Relaxed crystal structures

CdIn2GeN4 (I-42m), relaxed in r2SCAN+rVV10:
{"group": "I-42m", "cell": {"a": 4.958, "c": 9.237}, "sites": [["Cd", "2a", 0, 0, 0], ["In", "4d", 0, 0.5, 0.25], ["Ge", "2b", 0, 0, 0.5], ["N", "8i", 0.216, 0.216, 0.3821]]}

CdIn2GeN4 (Pmn21), relaxed in r2SCAN+rVV10:
{"group": "Pmn2_1", "cell": {"a": 6.975, "b": 5.858, "c": 5.568}, "sites": [["In", "4b", 0.2521, 0.3247, 0], ["Cd", "2a", 0, 0.8393, -0.0032], ["Ge", "2a", 0, 0.1782, 0.5011], ["N", "4b", 0.2186, 0.3254, 0.3858], ["N", "2a", 0, 0.8738, 0.4034], ["N", "2a", 0, 0.194, 0.8344]]}

Cd2Ge2AsP3 (C2), relaxed in r2SCAN+rVV10:
{"group": "C2", "cell": {"a": 12.307, "b": 5.772, "c": 5.816, "beta": 117.73}, "sites": [["Cd", "4c", 0.1296, 0, 0.8705], ["Ge", "4c", 0.1264, 0.4876, 0.3808], ["As", "2a", 0, 0.716, 0], ["P", "2b", 0, 0.2734, 0.5], ["P", "4c", 0.2494, 0.2393, 0.2842]]}

Cd3ZnS4 (I-42m), relaxed in r2SCAN+rVV10:
{"group": "I-42m", "cell": {"a": 5.733, "c": 11.419}, "sites": [["Zn", "2a", 0, 0, 0], ["Cd", "2b", 0, 0, 0.5], ["Cd", "4d", 0, 0.5, 0.25], ["S", "8i", 0.2347, 0.2347, 0.1183]]}
